Relaxed structures: Pm-3m PrMg(110) on Ia-3 La2O3(110)

4 cells of PrMg(110) on 1 of La2O3(110), with [1-1-2] along [1-1-1]; the film is strained by +2.5% and +2.5% in the plane and −1.5% along its normal. The learned potential PET-MAD placed the film on the substrate, for up to three pairs of terminations. DFT then relaxed up to 6 Å on each side of the interface, with the rest of the substrate held and the rest of the film rigid, and the same atoms of each slab alone.

The interface (40 La, 20 Mg, 60 O and 20 Pr atoms), relaxed in r2SCAN+rVV10:
140
Lattice="9.8162 0 0 -3.2721 9.2548 0 0 0 46.08" pbc="T T F"
O 0.89 4.561 7.098
La 4.711 0.272 7.154
O 4.1 2.507 7.166
O 7.115 6.402 7.298
La 1.665 2.4 7.385
La 4.948 6.988 7.359
O 2.652 7.501 7.377
La -1.365 4.477 7.544
O -0.659 2.122 7.635
O 2.568 0.045 7.709
La 1.816 5.771 8.874
O 5.628 8.332 9.041
O 5.627 0.937 9.127
O 4.325 5.663 9.081
La -1.796 7.83 9.164
La 4.753 3.272 9.261
O 2.262 3.368 9.406
O 7.13 3.611 9.356
O -0.551 5.779 9.358
La 8.031 1.32 9.472
O 2.236 6.903 11.021
O -0.788 9.168 10.956
La 4.723 7.082 11.053
O -0.532 2.456 11.179
La 4.898 0.006 11.258
La -1.616 4.638 11.259
O 7.094 6.813 11.309
La 1.826 2.185 11.469
O 4.312 2.358 11.468
O 7.343 0.053 11.551
La -1.45 7.966 13.01
O 7.095 3.458 13.081
O 4.314 5.945 13.095
La 8.367 1.421 13.238
O -0.551 5.642 13.17
La 1.822 6.048 13.238
O 2.231 3.675 13.306
O 0.895 0.901 13.396
O 0.895 8.362 13.381
La 4.722 3.602 13.467
O 4.167 9.246 14.942
La 7.994 4.759 15.014
O -2.488 7.166 15.031
O 4.056 2.019 15.152
La 1.636 2.314 15.242
La 4.908 6.941 15.242
O -0.784 2.609 15.332
O 5.649 4.636 15.542
O 2.488 6.716 15.453
La 1.822 9.123 15.47
La 8.367 1.025 17.017
O 2.377 3.726 17.088
O -0.895 5.52 17.103
O 1.041 0.953 17.178
La 4.722 3.207 17.246
La -1.823 7.834 17.246
O 0.551 8.241 17.314
O 5.993 1.169 17.403
O 5.503 7.937 17.388
La 1.45 5.916 17.474
O 5.76 4.558 18.949
O 8.775 2.271 19.039
La 1.45 2.446 19.021
La 4.908 0 19.249
La -1.636 4.627 19.249
O 2.721 7.071 19.16
O 3.823 2.184 19.339
O 0.784 4.697 19.55
La 5.095 6.809 19.478
O -2.231 6.984 19.46
La 5.092 3.336 21.034
O 1.063 1.331 21.119
O 0.568 8.104 21.122
O 5.981 1.013 21.19
La 8.359 1.403 21.241
La 1.821 6.053 21.257
O 5.513 8.298 21.302
O 7.442 3.729 21.373
O 4.156 5.531 21.416
La -1.812 8.25 21.443
O 0.936 4.62 23.009
La 4.762 0.134 23.092
O 4.088 2.53 23.08
O 7.334 6.696 23.16
La 1.665 2.308 23.306
La 4.874 6.953 23.275
O 9.071 2.076 23.442
O 2.451 7.221 23.356
La -1.449 4.495 23.456
O -0.881 9.247 23.555
La 1.774 5.643 25.04
La -1.795 7.856 25.132
La 7.932 1.181 25.24
La 4.801 3.346 25.224
O 4.235 5.658 25.209
O 5.656 8.221 25.214
O 7.222 3.549 25.263
O 5.555 0.946 25.37
O 2.292 3.309 25.445
O -0.664 5.791 25.36
Pr 4.906 6.944 27.131
Pr -1.605 4.628 27.215
Pr 5.031 0.224 27.537
Pr 1.782 2.559 27.576
Mg 1.697 6.082 28.43
Mg -1.503 8.34 28.436
Mg 8.448 1.285 28.463
Mg 5.031 3.589 28.546
Mg 6.656 5.927 30.407
Mg 0.094 3.642 30.502
Mg 3.426 8.25 30.481
Mg 3.415 1.335 30.58
Pr 0.155 0.137 31.031
Pr 6.734 2.478 30.974
Pr 3.376 4.846 30.951
Pr 0.103 7.11 30.995
Pr 5.091 0.236 33.561
Mg 8.363 1.393 33.561
Pr 1.819 2.55 33.561
Mg 5.091 3.707 33.561
Pr -1.453 4.863 33.561
Mg 1.819 6.02 33.561
Pr 5.091 7.177 33.561
Mg -1.453 8.334 33.561
Pr 0.188 0.242 36.33
Pr 6.732 2.555 36.33
Pr 3.46 4.869 36.33
Pr 0.188 7.183 36.33
Mg 3.462 1.398 36.352
Mg 0.19 3.712 36.352
Mg 6.734 6.025 36.352
Mg 3.462 8.339 36.352
Pr 5.092 0.236 39.013
Mg 8.365 1.396 39.032
Pr 1.82 2.55 39.013
Mg 5.093 3.709 39.032
Pr -1.452 4.864 39.013
Mg 1.821 6.023 39.032
Pr 5.092 7.177 39.013
Mg -1.451 8.337 39.032

The strained slab of Pm-3m PrMg(110) alone (20 Mg and 20 Pr atoms), relaxed in r2SCAN+rVV10:
40
Lattice="9.8162 0 0 -3.2721 9.2548 0 0 0 24" pbc="T T F"
Mg 8.277 1.252 6.576
Mg 5.005 3.565 6.576
Mg 1.733 5.879 6.576
Mg -1.539 8.193 6.576
Pr 5.005 0.095 6.657
Pr 1.733 2.408 6.657
Pr -1.539 4.722 6.657
Pr 5.005 7.036 6.657
Pr 0.097 0.095 9.257
Mg 3.369 1.253 9.281
Pr 6.641 2.409 9.257
Mg 0.097 3.566 9.281
Pr 3.369 4.723 9.257
Mg 6.641 5.88 9.281
Pr 0.097 7.037 9.257
Mg 3.369 8.194 9.281
Pr 5.004 0.094 11.998
Mg 8.276 1.251 11.998
Pr 1.732 2.408 11.998
Mg 5.004 3.565 11.998
Pr -1.54 4.721 11.998
Mg 1.732 5.878 11.998
Pr 5.004 7.035 11.998
Mg -1.54 8.192 11.998
Pr 0.101 0.1 14.768
Mg 3.375 1.256 14.789
Pr 6.645 2.413 14.768
Mg 0.102 3.57 14.789
Pr 3.373 4.727 14.768
Mg 6.647 5.883 14.789
Pr 0.101 7.041 14.768
Mg 3.375 8.197 14.789
Pr 5.005 0.094 17.451
Mg 8.278 1.254 17.47
Pr 1.732 2.408 17.451
Mg 5.006 3.567 17.47
Pr -1.54 4.721 17.451
Mg 1.734 5.881 17.47
Pr 5.005 7.035 17.451
Mg -1.538 8.195 17.47

The interface (40 La, 20 Mg, 60 O and 20 Pr atoms), relaxed in r2SCAN+rVV10:
140
Lattice="9.8162 0 0 -3.2721 9.2548 0 0 0 46.08" pbc="T T F"
La 1.867 5.608 7.121
O 5.573 0.933 7.172
O 5.866 8.563 7.217
O 4.21 5.542 7.304
La -1.835 7.83 7.329
La 4.71 3.201 7.361
O -0.43 5.976 7.412
La 7.859 1.274 7.523
O 2.182 3.456 7.524
O 6.941 3.511 7.619
O -0.828 9.176 8.837
La 4.751 7.072 8.919
O 2.235 6.875 9.002
O -0.577 2.401 9.146
La -1.573 4.601 9.142
O 7.155 6.83 9.242
La 1.604 9.248 9.193
O 7.274 0.117 9.489
La 1.767 2.192 9.455
O 4.268 2.349 9.474
La -1.453 7.955 11.033
O 7.106 3.474 11.065
O 4.337 5.976 11.055
La 8.341 1.429 11.23
O -0.543 5.659 11.175
La 1.822 6.041 11.231
O 2.224 3.686 11.303
O 0.886 0.883 11.382
La 4.739 3.617 11.44
O 0.866 8.359 11.367
O 4.167 9.246 12.912
La 7.994 4.759 12.983
O -2.488 7.166 13.001
O 4.056 2.019 13.122
La 1.636 2.314 13.212
La 4.908 6.941 13.212
O -0.784 2.609 13.302
O 2.488 6.716 13.423
La 1.822 9.123 13.44
O 5.649 4.636 13.512
La 8.367 1.025 14.987
O 1.041 0.953 15.148
O 2.377 3.726 15.058
O -0.895 5.52 15.073
La 4.722 3.207 15.216
La -1.823 7.834 15.216
O 0.551 8.241 15.283
O 5.993 1.169 15.373
La 1.45 5.916 15.444
O 5.503 7.937 15.358
O 5.76 4.558 16.919
O 8.775 2.271 17.009
La 1.45 2.446 16.991
O 2.721 7.071 17.13
La 4.908 0 17.219
La -1.636 4.627 17.219
O 3.823 2.184 17.309
La 5.095 6.809 17.448
O -2.231 6.984 17.43
O 0.784 4.697 17.52
La 5.095 3.339 18.995
O 1.041 1.318 19.08
O 0.551 8.085 19.066
O 5.993 1.014 19.155
La 8.367 1.421 19.223
La 1.822 6.048 19.223
O 5.503 8.302 19.291
O 7.439 3.735 19.366
O 4.167 5.529 19.381
La -1.823 8.23 19.451
O 0.914 4.64 20.941
La 4.719 0.139 21.006
O 4.076 2.558 21.033
O 7.342 6.652 21.141
La 1.652 2.329 21.195
La 4.912 6.925 21.226
O 9.049 2.094 21.421
La -1.43 4.5 21.42
O 2.491 7.25 21.35
O 2.386 0.025 21.548
O 5.589 0.895 23.123
La 1.831 5.67 23.068
O 5.658 8.3 23.091
O 4.295 5.592 23.156
La 4.724 3.232 23.282
O 7.127 3.612 23.274
La -1.808 7.838 23.264
La 7.969 1.241 23.43
O 2.214 3.312 23.354
O -0.555 5.767 23.381
La 4.777 7.058 25.007
La -1.623 4.598 25.118
O -0.859 9.101 25.145
La 1.712 2.102 25.248
O -0.704 2.294 25.213
O 2.248 6.816 25.223
La 1.62 9.216 25.216
O 7.176 6.768 25.262
O 7.298 0.016 25.389
O 4.198 2.327 25.429
Pr -1.721 7.976 27.112
Pr 8.184 1.142 27.211
Pr 1.741 5.883 27.335
Pr 4.741 3.231 27.496
Mg 4.922 6.784 28.422
Mg 1.52 2.437 28.494
Mg -1.603 4.582 28.47
Mg 1.571 9.172 28.54
Mg -0.053 6.875 30.448
Mg 6.491 9.17 30.403
Mg 6.496 2.186 30.49
Mg 3.168 4.563 30.499
Pr 3.183 1.118 30.965
Pr -0.108 3.386 31.05
Pr 6.491 5.686 30.997
Pr 3.251 7.985 30.961
Pr 8.118 1.081 33.563
Mg 1.574 2.237 33.563
Pr 4.846 3.394 33.563
Mg 8.118 4.551 33.563
Pr 1.574 5.708 33.563
Mg 4.846 6.865 33.563
Pr -1.698 8.022 33.563
Mg 1.574 9.178 33.563
Pr 3.215 1.086 36.332
Pr -0.057 3.4 36.332
Pr 6.487 5.714 36.332
Pr 3.215 8.027 36.332
Mg 6.489 2.243 36.353
Mg 3.217 4.556 36.353
Mg -0.055 6.87 36.353
Mg 6.489 9.184 36.353
Pr 8.119 1.081 39.015
Mg 1.576 2.24 39.034
Pr 4.846 3.394 39.015
Mg 8.12 4.554 39.034
Pr 1.574 5.708 39.015
Mg 4.848 6.868 39.034
Pr -1.698 8.022 39.015
Mg 1.576 9.181 39.034
